Relaxed structures: amorphous SiO2/HfO2 with an oxide layer of 75% Ta and 25% W

Each slab has the added oxide between SiO2 below and HfO2 above. Learned potentials melted, quenched and relaxed it. DFT then relaxed only its middle, for up to 12 steps.

A slab (Hf24O117Si24Ta6W2), relaxed in r2SCAN:
173
Lattice="10.5 0 0 0 10.5 0 0 0 30" pbc="T T F"
O 4.976 3.59 5.318
O 7.311 4.863 5.37
O 5.118 6.359 5.378
O 6.064 8.851 5.431
O 5.819 0.955 5.519
O 8.697 2.614 5.624
O 8.28 0.032 5.651
O 0.345 1.408 5.697
O 3.318 1.573 5.797
Si 5.746 4.946 5.835
O 3.46 8.271 6.033
Si 4.845 2.131 6.07
O 9.864 5.05 6.128
Si 5.002 7.804 6.108
Si 6.719 10.214 6.055
Si 9.296 1.217 6.2
Si 8.514 4.124 6.182
Si 1.825 1.175 6.374
O 1.703 10.051 6.38
O 1.164 7.209 6.585
Si 2.095 8.552 6.86
Si 0.31 5.913 7.159
O 5.679 4.941 7.467
O 5.481 2.404 7.58
O 1.847 2.175 7.662
O 7.958 3.794 7.679
O 5.318 7.782 7.708
O 6.62 9.999 7.692
O 9.252 0.925 7.83
O 1.253 4.799 7.892
Si 6.4 3.652 8.151
O 9.771 6.56 8.185
O 2.117 8.838 8.459
Si 1.799 3.466 8.641
Si 5.643 9.071 8.641
O 8.858 8.914 8.859
O 4.357 10.012 8.959
Si 8.939 0.056 9.155
O 7.5 6.537 9.286
Si 8.931 7.33 9.284
O 3.15 4.085 9.381
Si 2.951 9.596 9.615
O 6.519 3.297 9.716
O 0.92 2.771 9.846
O 10.274 0.235 10.026
O 7.742 0.826 9.961
O 6.053 8.427 10.073
O 2.294 0.452 10.216
O 5.136 5.774 10.345
Si 6.353 6.851 10.392
Si 0.901 1.271 10.502
Si 6.882 2.02 10.682
Si 3.805 4.813 10.708
O 3.24 8.425 10.659
O 9.527 7.051 10.781
O 5.517 1.353 11.214
O 2.77 5.931 11.386
O 4.177 3.654 11.759
O 7.684 2.725 11.921
O 7.153 6.835 11.855
Si 3.1 7.444 11.903
O 0.633 1.477 12.062
Si 8.781 6.569 12.146
O 8.86 4.985 12.564
O 4.578 7.329 12.62
Ta 4.365 1.881 12.682
O 3.743 0.003 12.915
O 2.145 8.277 12.925
Si 7.77 3.856 13.073
O 6.366 4.727 13.304
O 9.456 7.431 13.337
O 2.653 2.32 13.504
Si 1.186 1.66 13.558
Si 2.667 9.626 13.733
W 5.597 6.34 13.824
O 5.595 2.129 13.953
O 1.375 0.109 14.154
O 0.164 2.613 14.364
O 7.992 3.241 14.553
O 6.741 7.385 14.633
O 1.049 5.884 14.798
O 4.478 5.895 15.004
Ta 10.088 7.133 15.128
O 3.075 9.077 15.191
O 6.406 9.97 15.247
Ta 0.311 4.222 15.444
O 9.201 5.617 15.527
Ta 6.451 2.856 15.793
O 4.58 3.223 15.925
O 8.755 8.337 15.95
O 2.036 3.621 15.97
W 7.003 8.779 16.303
O 0.747 8.122 16.492
O 3.248 0.758 16.649
Ta 1.897 9.706 16.612
O 6.537 1.429 16.917
O 0.668 0.547 16.987
Ta 3.21 2.554 16.98
O 6.675 4.18 17.031
O 5.683 7.733 16.959
O 10.4 4.118 17.189
O 7.216 9.55 18.013
O 2.265 9.238 18.386
O 4.445 2.615 18.569
O 1.91 2.683 18.566
O 1.876 6.021 18.771
O 7.167 6.169 18.799
Hf 6.036 0.819 18.851
O 4.633 6.049 18.882
O 9.898 6.177 18.858
O 4.83 9.609 18.924
O 10.134 9.556 18.936
Hf 0.541 0.949 19.011
O 9.828 2.527 18.99
Hf 6.071 4.474 19.023
Hf 5.85 7.741 19.037
Hf 0.576 4.404 19.096
Hf 0.732 7.737 19.063
O 6.891 2.619 19.17
O 7.453 0.585 20.264
O 2.162 0.762 20.251
Hf 3.318 2.594 20.332
Hf 3.251 6.024 20.326
Hf 8.525 6.168 20.332
Hf 3.393 9.58 20.316
Hf 8.447 2.594 20.413
O 7.417 8.017 20.395
Hf 8.727 9.551 20.381
O 2.157 7.88 20.505
O 2.128 4.259 20.555
O 7.434 4.454 20.593
O 4.695 0.933 20.724
O 4.68 4.242 20.735
O 9.933 0.819 20.84
O 9.911 4.367 20.785
O 4.667 7.81 20.783
O 9.984 7.802 20.81
O 3.545 2.584 22.459
O 8.796 2.579 22.459
O 3.547 6.076 22.454
O 8.794 6.081 22.454
O 3.544 9.593 22.451
O 8.793 9.592 22.45
O 6.07 2.578 22.648
O 0.817 9.583 22.648
O 0.82 2.582 22.658
O 0.817 6.079 22.651
O 6.068 6.074 22.655
O 6.067 9.578 22.651
Hf 4.951 0.829 22.94
Hf 10.201 0.832 22.943
Hf 4.952 4.325 22.945
Hf 10.204 4.328 22.946
Hf 4.957 7.827 22.941
Hf 10.205 7.831 22.938
Hf 2.288 2.58 24.045
Hf 7.535 2.576 24.041
Hf 2.289 6.079 24.037
Hf 7.54 6.075 24.04
Hf 2.288 9.583 24.035
Hf 7.54 9.58 24.037
O 3.578 0.832 24.413
O 8.827 0.828 24.415
O 3.579 4.33 24.417
O 8.827 4.33 24.414
O 3.581 7.832 24.407
O 8.832 7.833 24.407
O 1.136 0.829 24.469
O 6.384 0.829 24.466
O 1.139 4.333 24.472
O 6.387 4.324 24.47
O 1.142 7.831 24.46
O 6.393 7.827 24.466

A slab (Hf24O117Si24Ta6W2), relaxed in r2SCAN:
173
Lattice="10.5 0 0 0 10.5 0 0 0 31" pbc="T T F"
O 4.485 0.013 5.378
O 4.401 7.62 5.441
O 4.502 2.638 5.925
O 2.312 8.982 6.019
Si 3.951 9.093 5.977
O 3.802 5.15 6.12
Si 5.057 1.201 6.375
O 6.688 1.162 6.54
Si 4.222 6.594 6.722
O 2.048 3.235 6.753
Si 3.596 3.694 6.769
O 0.42 6.954 7.155
Si 1.615 8.083 7.228
O 8.996 0.065 7.427
O 10.227 4.294 7.378
O 4.698 9.013 7.441
O 5.656 6.439 7.464
O 2.917 7.122 7.636
O 8.428 6.353 7.654
Si 7.608 0.792 7.856
O 4.47 0.941 7.893
Si 0.862 3.185 7.853
Si 9.959 5.845 7.894
O 0.477 1.61 8.036
O 0.916 9.347 8.029
Si 10.395 0.1 8.29
O 4.059 3.789 8.316
Si 6.963 6.134 8.356
O 6.933 4.547 8.647
Si 5.059 10.08 8.589
O 8.03 2.126 8.728
O 6.671 10.283 8.755
O 1.39 3.783 9.28
O 10.178 5.806 9.481
Si 7.229 3.263 9.559
O 6.892 7.091 9.611
Si 4.25 3.184 9.842
O 10.098 10.467 9.882
O 5.783 2.652 9.984
O 4.552 9.747 10.04
Si 0.823 4.98 10.257
O 3.293 2.02 10.524
O 1.932 6.065 10.667
O 8.131 3.759 10.816
O 4.02 4.363 10.943
O 8.392 8.819 10.904
Si 7.376 7.591 11.055
O 0.524 8.249 11.077
Si 9.877 9.393 11.071
O 3.17 8.205 11.35
Si 4.591 8.946 11.444
O 0.116 4.479 11.624
Si 1.808 7.408 11.563
O 6.238 5.184 11.708
O 5.961 8.094 11.688
O 8.293 6.431 11.781
Si 7.803 4.884 11.945
Si 2.874 1.914 12.105
Si 4.767 4.934 12.244
O 1.808 0.719 12.386
O 9.925 10.128 12.505
O 2.141 3.273 12.67
O 4.494 9.951 12.673
O 4.023 6.247 12.791
O 10.221 2.223 12.898
Si 0.575 3.602 12.888
Si 0.358 0.746 13.149
O 4.158 1.812 13.079
O 6.876 1.208 13.204
O 1.665 7.013 13.163
O 8.178 4.274 13.397
O 5.044 4.075 13.614
W 5.421 0.652 13.865
Si 2.992 6.61 13.999
O 0.242 4.322 14.31
O 6.129 6.464 14.541
O 5.942 9.425 14.586
O 0.463 0.541 14.741
O 3.172 5.304 14.983
O 3.558 7.813 14.976
Ta 8.979 4.005 15.113
Ta 5.431 4.836 15.292
O 5.295 1.351 15.561
Ta 5.57 7.947 15.638
O 6.934 3.724 15.771
O 1.145 7.086 15.921
O 8.878 5.613 15.959
O 7.766 0.295 16.106
O 1.898 2.516 16.116
O 9.636 2.529 16.106
O 9.392 8.534 16.145
Ta 0.647 1.23 16.517
Hf 2.32 4.425 16.629
O 4.472 3.834 16.722
O 5.21 6.202 16.791
O 6.958 8.205 16.817
Hf 2.424 8.204 16.856
O 1.629 10.107 16.873
O 4.439 9.088 16.97
Hf 10.055 6.786 17.081
Hf 6.06 2.358 17.223
W 8.286 9.545 17.151
O 0.527 4.853 17.409
O 2.831 6.199 17.826
O 9.724 0.001 17.958
O 7.798 2.217 18.144
O 1.062 8.093 18.416
O 4.704 1.342 18.485
O 8.882 7.652 18.541
O 1.002 1.787 18.582
O 2.755 3.757 18.577
Hf 4.588 5.275 18.573
O 6.875 10.019 18.642
O 6.077 3.873 18.724
Ta 4.593 9.877 18.733
O 8.945 4.857 18.899
Hf 0.446 3.94 19.224
O 3.798 8.072 19.193
O 2.792 10.4 19.169
O 6.077 6.528 19.413
Hf 0.651 10.131 19.408
Hf 2.98 1.936 19.743
Ta 7.777 3.343 19.721
Hf 8.069 6.482 19.93
Hf 2.078 7.148 19.975
O 0.657 5.687 20.341
O 9.62 2.841 20.407
O 3.692 5.74 20.473
O 5.252 9.574 20.483
Hf 7.277 10.31 20.622
O 6.927 1.864 20.728
O 9.275 10.109 20.677
O 4.375 3.201 20.828
O 1.683 3.315 20.818
O 0.949 8.602 20.823
Hf 5.099 7.519 20.889
O 7.518 4.76 20.976
O 1.249 0.759 21.108
O 7.092 8.264 21.207
O 3.886 0.972 21.408
O 9.188 7.204 21.548
O 3.288 7.851 21.778
Hf 3.117 4.269 22.015
Hf 0.28 2.336 22.126
Hf 5.508 2.249 22.345
Hf 10.3 9.316 22.423
Hf 10.404 5.893 22.508
O 5.885 6.451 22.46
O 6.44 0.285 22.623
O 1.895 5.655 22.768
Hf 2.799 0.564 23.003
O 9.989 3.989 23.049
O 9.947 0.821 23.145
Hf 7.661 7.607 23.084
O 2.047 2.492 23.175
O 7.469 2.696 23.34
O 4.681 4.116 23.277
O 1.513 9.619 23.306
O 0.427 7.53 23.554
Hf 2.518 7.688 23.558
O 8.603 9.287 23.701
O 4.515 1.307 23.826
O 8.725 6.029 23.79
Hf 5.555 9.872 24.24
Hf 8.237 0.945 24.261
Hf 5.322 5.829 24.3
O 3.635 9.421 24.258
O 6.12 7.9 24.41
Hf 8.361 4.072 24.475
O 3.568 6.561 24.802
O 6.707 4.831 25.274
O 6.795 0.253 25.43
O 8.959 2.416 25.38

A slab (Hf24O117Si24Ta6W2), relaxed in r2SCAN:
173
Lattice="10.5 0 0 0 10.5 0 0 0 30" pbc="T T F"
O 0.985 2.749 5.203
O 1.237 5.369 5.33
O 4.037 5.784 5.401
O 2.121 0.061 5.577
O 10.129 0.573 5.578
O 2.299 7.861 5.555
O 9.185 4.072 5.786
Si 1.067 1.28 5.912
Si 0.334 4.105 5.9
O 6.572 4.59 5.889
Si 2.515 6.272 5.878
O 6.233 7.219 5.949
O 8.583 8.67 5.882
O 7.373 2.01 5.965
Si 5.492 5.781 6.215
Si 7.741 3.559 6.417
O 6.373 9.893 6.422
Si 1.964 9.177 6.452
Si 9.562 9.841 6.49
Si 7.108 8.425 6.581
Si 7.122 0.737 6.98
O 0.416 9.106 7.002
O 8.574 0.166 7.507
O 1.441 1.63 7.481
O 0.587 4.054 7.501
O 2.531 6.176 7.495
O 5.068 5.57 7.775
O 2.905 9.26 7.778
O 3.155 3.699 8.046
O 7.752 3.458 8.072
O 7.347 8.009 8.141
O 6.284 1.317 8.237
Si 1.657 3.068 8.217
Si 3.575 5.255 8.33
Si 6.925 2.54 9.152
Si 2.638 8.856 9.306
O 1.328 7.92 9.405
Si 7.594 7.571 9.686
O 1.319 3.407 9.781
O 5.906 3.63 9.838
O 3.134 5.435 9.885
O 4.028 8.215 9.924
O 6.98 6.098 9.988
O 9.189 7.603 10.06
O 2.365 10.243 10.082
O 7.816 1.958 10.382
Si 0.253 7.456 10.535
Si 1.811 4.749 10.591
O 6.66 8.598 10.56
Si 6.495 4.804 10.821
O 0.66 5.888 10.823
Si 5.124 8.785 11.003
O 4.714 10.312 11.316
Si 3.141 0.252 11.395
O 3.117 1.842 11.397
O 7.714 4.199 11.674
O 5.236 5.153 11.84
O 0.581 8.451 11.768
Si 7.895 2.578 11.921
O 2.22 4.218 12.055
O 4.856 8.026 12.444
O 9.369 2.387 12.558
Si 2.719 2.789 12.644
O 2.442 10.061 12.686
O 6.687 2.057 12.834
O 6.953 6.654 13.107
Si 1.126 9.191 13.098
W 4.842 6.348 13.189
O 9.727 6.823 13.201
O 1.424 2.132 13.339
O 3.1 6.168 13.284
O 4.027 2.914 13.558
Si 10.444 2.672 13.749
O 10.468 10.066 13.802
O 0.108 4.232 14.077
Hf 0.902 6.008 14.224
O 1.599 8.089 14.207
W 8.289 6.854 14.298
Ta 5.523 2.03 14.478
O 6.615 0.384 14.9
O 5.191 6.134 14.932
O 10.036 1.819 15.063
O 7.829 8.347 15.115
Si 10.459 0.267 15.296
O 7.931 5.377 15.309
O 6.198 3.434 15.357
O 10.022 6.584 15.668
O 4.347 1.366 15.757
O 2.019 5.991 15.849
O 1.449 0.044 15.905
O 9.322 10.131 16.247
Hf 2.195 8.149 16.252
Ta 7.409 10.176 16.394
Hf 6.112 5.094 16.55
O 2.288 2.914 16.782
O 3.599 9.47 16.78
Hf 2.859 1.016 17.069
Hf 9.168 5.584 17.214
O 7.38 1.202 17.43
O 4.528 4.599 17.481
Hf 2.576 4.743 17.467
O 7.291 6.474 17.52
O 3.525 7.192 17.471
O 6.329 8.999 17.465
O 7.655 3.977 17.57
O 0.864 8.46 17.582
O 0.002 4.256 17.797
Ta 4.235 8.637 18.514
O 1.526 1.092 18.711
O 1.621 6.208 18.846
O 9.369 6.998 18.756
O 3.876 0.128 18.879
Ta 7.309 2.627 18.854
O 5.601 1.97 19.02
O 5.366 6.874 19.106
Hf 7.3 7.879 19.061
O 9.118 1.994 19.241
Hf 0.542 2.877 19.213
O 2.433 3.812 19.306
Ta 0.552 7.764 19.342
O 8.35 9.515 19.391
O 2.678 8.621 19.703
O 5.652 9.135 19.935
O 6.546 4.17 19.99
O 0.326 9.447 20.319
Hf 2.12 0.106 20.365
Hf 5.412 0.552 20.413
Hf 9.207 0.343 20.542
Hf 1.839 5.233 20.65
Ta 5.664 5.697 20.572
O 0.301 4.037 20.733
O 7.315 1.31 20.899
O 7.16 6.836 20.927
O 0.474 1.375 20.985
O 3.824 6.007 21.017
O 0.565 6.835 21.044
O 3.691 1.259 21.108
O 2.075 0.184 22.672
O 5.584 0.188 22.67
O 9.085 0.187 22.666
O 2.073 5.436 22.674
O 5.582 5.441 22.67
O 9.08 5.44 22.676
O 2.078 2.708 22.872
O 5.581 2.712 22.862
O 9.079 2.715 22.864
O 2.088 7.961 22.869
O 5.587 7.964 22.86
O 9.09 7.962 22.869
Hf 0.327 1.594 23.155
Hf 3.831 1.597 23.157
Hf 7.332 1.596 23.151
Hf 0.337 6.845 23.162
Hf 3.837 6.848 23.156
Hf 7.337 6.847 23.156
Hf 2.079 4.179 24.257
Hf 5.582 4.181 24.251
Hf 9.079 4.18 24.257
Hf 2.088 9.43 24.258
Hf 5.59 9.43 24.252
Hf 9.09 9.433 24.253
O 0.331 0.219 24.627
O 3.833 0.221 24.625
O 7.341 0.221 24.621
O 0.331 5.469 24.634
O 3.829 5.471 24.623
O 7.328 5.473 24.629
O 0.325 3.028 24.684
O 3.833 3.032 24.682
O 7.329 3.03 24.68
O 0.342 8.277 24.689
O 3.843 8.28 24.684
O 7.337 8.28 24.682

A slab (Hf24O117Si24Ta6W2), relaxed in r2SCAN:
173
Lattice="10.5 0 0 0 10.5 0 0 0 30" pbc="T T F"
O 5.09 1.649 5.241
O 3.092 10.142 5.224
O 2.459 2.173 5.257
O 7.808 2.2 5.506
O 2.63 7.328 5.531
Si 3.602 1.123 5.727
O 10.441 2.784 5.821
O 6.095 4.151 5.768
O 2.141 4.635 5.915
O 9.418 0.23 5.985
Si 6.279 2.517 5.958
O 0.182 6.115 5.977
Si 3.26 8.761 6.074
Si 1.507 3.139 6.154
Si 9.194 1.832 6.283
Si 1.749 6.162 6.307
O 4.846 8.746 6.298
O 8.343 5.433 6.414
O 9.32 8.074 6.541
O 6.265 6.781 6.713
Si 6.777 5.261 6.758
O 7.219 9.412 6.836
Si 9.443 6.507 6.913
Si 8.832 9.543 6.937
Si 6.088 8.315 7.204
O 3.617 1.126 7.357
O 6.202 2.205 7.557
O 2.619 8.9 7.552
O 1.699 2.822 7.748
O 8.988 1.961 7.907
O 1.749 6.509 7.914
O 6.53 4.688 8.258
Si 3.077 2.262 8.384
O 9.324 9.931 8.436
O 4.138 3.494 8.485
O 9.465 6.393 8.544
Si 5.746 3.326 8.635
Si 2.61 7.685 8.626
O 5.972 8.357 8.836
O 3.969 6.852 8.94
Si 9.358 0.917 9.11
O 0.294 1.196 9.899
O 3.211 1.691 9.903
Si 5.03 7.601 9.94
O 1.796 8.244 9.873
O 5.802 2.746 10.146
O 8.163 1.033 10.2
Si 9.308 6.48 10.155
O 8.754 7.982 10.484
O 8.152 5.46 10.729
Si 4.468 2.129 10.853
O 5.757 6.511 10.86
O 4.139 8.622 10.885
O 0.114 6.254 11.14
Si 2.536 8.739 11.224
Si 0.726 0.782 11.44
O 1.954 10.219 11.499
Si 8.259 0.634 11.762
Si 6.991 5.962 11.769
O 4.91 0.928 11.861
O 9.821 0.269 12.033
O 3.966 3.105 12.077
Si 8.506 8.34 12.06
O 7.624 9.687 12.169
O 2.05 7.703 12.364
Si 0.571 7.033 12.526
O 1.137 1.88 12.585
O 7.556 7.189 12.664
O 7.639 1.703 12.765
O 9.971 8.224 12.753
O 6.563 4.893 12.896
W 4.524 1.933 13.479
O 0.633 6.162 13.888
Si 1.326 1.457 14.162
O 5.446 0.498 14.281
O 2.985 1.626 14.344
O 5.432 3.166 14.335
O 1.015 10.381 14.442
Hf 7.44 1.132 14.685
O 8.809 5.223 14.705
Ta 6.999 4.687 14.786
O 8.948 0.031 15.112
O 7.892 2.973 15.244
O 0.722 2.397 15.281
O 9.088 7.897 15.345
O 3.548 9.083 15.367
O 6.674 6.46 15.526
Ta 10.23 6.089 15.61
Ta 10.423 9.664 15.864
O 1.001 7.872 16.112
O 6.494 9.166 16.205
Hf 4.808 10.406 16.318
O 6.524 1.228 16.507
O 6.23 4.226 16.55
O 0.499 4.725 16.58
Ta 7.598 7.747 16.557
Ta 2.898 7.889 16.686
O 3.616 6.215 16.825
O 0.524 0.403 17.061
O 3.935 1.483 17.178
O 8.94 6.233 17.232
Hf 0.485 2.669 17.291
Ta 7.196 2.844 17.369
O 9.069 2.616 17.475
O 9.165 9.017 17.522
O 4.129 9.102 17.738
O 2.297 3.773 18.553
O 2.261 7.581 18.556
O 7.136 7.606 18.622
O 6.035 2.131 18.808
O 7.448 4.179 18.878
Hf 3.273 5.652 18.904
O 7.435 10.438 18.928
Hf 3.85 2.3 18.991
Hf 8.615 5.827 19.176
O 2.932 0.437 19.335
O 0.542 2.163 19.329
W 8.794 9.24 19.318
O 4.668 4.298 19.392
Hf 3.428 8.91 19.661
O 10.064 4.789 19.819
O 4.497 7.037 19.851
O 9.356 7.601 19.911
O 10.066 10.261 19.944
Hf 1.323 0.632 20.513
Hf 6.353 0.648 20.524
Hf 6.276 3.717 20.497
Hf 1.145 3.899 20.472
Hf 6.247 7.631 20.537
O 5.152 9.427 20.545
O 2.343 5.475 20.698
O 4.909 2.062 20.82
O 7.212 5.774 20.866
O 7.574 2.213 21.045
O 7.625 9.206 21.006
O 2.107 9.288 21.05
O 2.336 2.313 21.06
O 1.084 0.504 22.647
O 1.079 4 22.647
O 1.081 7.502 22.649
O 6.333 0.499 22.659
O 6.329 3.994 22.661
O 6.33 7.49 22.66
O 3.613 0.499 22.843
O 3.609 4.003 22.845
O 3.61 7.502 22.845
O 8.861 0.497 22.852
O 8.856 3.994 22.86
O 8.859 7.496 22.855
Hf 7.744 2.244 23.147
Hf 2.495 2.25 23.126
Hf 7.744 5.745 23.147
Hf 2.494 5.751 23.129
Hf 7.747 9.246 23.143
Hf 2.495 9.251 23.129
Hf 5.079 0.497 24.239
Hf 10.336 0.498 24.238
Hf 5.077 3.998 24.241
Hf 10.336 3.995 24.239
Hf 5.078 7.498 24.241
Hf 10.334 7.497 24.239
O 6.374 2.245 24.619
O 1.131 2.251 24.605
O 1.13 5.749 24.605
O 6.375 5.743 24.62
O 6.374 9.247 24.61
O 1.13 9.253 24.604
O 3.932 2.25 24.656
O 9.189 2.244 24.672
O 9.19 5.749 24.669
O 3.932 5.752 24.66
O 3.931 9.249 24.663
O 9.188 9.249 24.669

A slab (Hf24O117Si24Ta6W2), relaxed in r2SCAN:
173
Lattice="10.5 0 0 0 10.5 0 0 0 30" pbc="T T F"
O 4.387 8.602 5.204
O 2.157 7.042 5.344
O 7.006 9.18 5.369
O 1.742 9.541 5.422
O 4.971 0.527 5.614
O 9.665 8.575 5.631
Si 2.89 8.423 5.779
Si 5.517 9.542 5.92
O 10.315 5.756 6.023
O 5.868 2.868 6.058
O 2.182 4.626 6.083
O 7.888 6.806 6.127
O 10.125 0.453 6.151
O 8.047 4.34 6.228
Si 8.16 8.385 6.202
Si 0.329 9.527 6.241
Si 1.388 6 6.321
O 3.144 2.26 6.366
Si 4.702 1.822 6.525
O 0.4 2.81 6.542
Si 8.85 5.644 6.692
Si 1.938 3.24 6.846
Si 7.188 3.207 6.95
Si 9.874 1.693 7.123
O 8.286 2.009 7.106
O 3.113 8.473 7.396
O 5.635 9.435 7.534
O 8.072 8.752 7.797
O 0.643 9.047 7.779
O 1.496 6.551 7.852
O 4.987 1.571 8.117
O 8.966 5.626 8.315
Si 1.843 8.073 8.32
O 1.97 3.516 8.431
O 6.578 3.609 8.42
O 10.328 1.296 8.608
Si 6.776 9.222 8.661
Si 5.497 2.662 9.212
O 7.325 10.48 9.532
O 4.145 3.34 9.746
Si 9.571 6.053 9.73
Si 2.585 2.923 9.81
O 6.102 8.216 9.764
O 2.389 8.355 9.78
O 10.304 7.51 9.907
O 2.044 1.378 9.956
Si 0.445 1.019 10.085
O 0.208 4.979 10.08
O 6.103 1.994 10.536
O 0.086 10.01 10.519
O 8.363 6.075 10.814
Si 6.846 0.635 10.95
O 2.064 3.626 11.159
O 2.463 6.136 11.166
Si 2.624 7.729 11.245
Si 10.457 8.56 11.16
O 10.346 1.877 11.332
Si 1.303 5.016 11.274
Si 5.657 8.451 11.325
O 4.114 8.124 11.695
O 5.922 10.013 11.67
O 7.999 1.066 11.969
Si 8.129 6.999 12.124
O 1.317 8.304 12.065
O 9.133 8.291 12.069
O 6.603 7.473 12.211
Si 9.249 1.914 12.527
O 0.437 5.355 12.59
O 8.97 3.493 12.789
Si 9.699 4.773 13.439
O 8.546 6.015 13.389
O 1.279 3.172 13.794
O 4.59 1.304 13.967
O 9.54 1.279 14.008
O 10.038 4.729 15.012
O 2.82 7.465 14.981
O 7.011 7.634 15.034
O 10.272 7.664 14.978
O 2.635 10.211 15.131
W 3.939 0.916 15.479
W 1.313 3.477 15.482
Ta 1.241 8.606 15.523
Hf 8.512 6.535 15.56
Ta 9.325 0.865 15.864
O 2.829 2.446 15.865
O 7.995 10.086 15.868
O 7.409 4.911 15.961
O 4.673 5.161 16.069
O 1.984 5.049 16.171
O 0.253 10.122 16.18
O 5.152 10.299 16.251
O 0.274 2.356 16.455
Ta 3.36 6.446 16.481
Hf 6.555 8.831 16.524
O 5.181 2.383 16.845
O 8.259 1.997 16.919
Ta 6.04 4.083 16.956
O 4.82 7.639 17.086
O 1.56 7.725 17.111
O 8.171 7.569 17.281
O 7.362 3.964 18.474
O 3.093 6.233 18.512
O 5.07 4.385 18.6
O 2.959 0.944 18.692
O 10.024 0.91 18.75
O 6.414 9.165 18.722
O 2.773 3.418 18.783
O 10.005 6.225 18.805
O 10.115 3.445 18.855
O 10.013 8.651 18.937
O 6.447 1.345 19.033
Hf 4.54 2.222 18.973
Hf 8.378 2.209 18.963
O 6.622 6.569 19.046
Hf 1.201 2.152 19.148
O 3.029 8.664 19.065
Ta 8.449 7.339 19.223
Hf 1.274 7.47 19.157
Hf 4.783 7.512 19.198
Hf 3.109 4.795 20.228
Hf 6.507 4.827 20.233
Hf 10.068 4.768 20.329
Hf 9.999 10.09 20.328
Ta 6.442 10.283 20.295
Hf 2.973 10.137 20.358
O 8.204 0.633 20.526
O 4.723 0.731 20.544
O 1.38 5.92 20.457
O 1.24 0.728 20.604
O 8.343 5.943 20.601
O 4.701 6.034 20.604
O 4.765 3.382 20.749
O 8.174 8.647 20.696
O 1.254 3.401 20.805
O 8.245 3.412 20.758
O 1.223 8.714 20.799
O 4.946 8.798 20.785
O 3.016 4.593 22.431
O 6.518 4.59 22.43
O 10.015 4.592 22.43
O 3.023 9.838 22.426
O 6.517 9.842 22.428
O 10.024 9.844 22.425
O 3.019 2.065 22.617
O 6.514 2.064 22.621
O 10.016 2.067 22.623
O 3.017 7.314 22.627
O 6.521 7.312 22.618
O 10.013 7.316 22.624
Hf 1.267 3.182 22.91
Hf 4.766 3.184 22.912
Hf 8.265 3.182 22.912
Hf 1.266 8.43 22.909
Hf 4.77 8.43 22.91
Hf 8.266 8.432 22.909
Hf 3.019 0.594 24.008
Hf 6.516 0.597 24.012
Hf 10.018 0.595 24.01
Hf 3.014 5.844 24.017
Hf 6.517 5.846 24.014
Hf 10.012 5.844 24.015
O 1.271 1.74 24.433
O 4.764 1.745 24.439
O 8.265 1.745 24.439
O 1.264 4.548 24.385
O 4.763 4.552 24.387
O 8.264 4.552 24.385
O 1.26 6.991 24.439
O 4.769 6.993 24.437
O 8.263 6.996 24.444
O 1.271 9.799 24.381
O 4.77 9.801 24.383
O 8.271 9.805 24.377
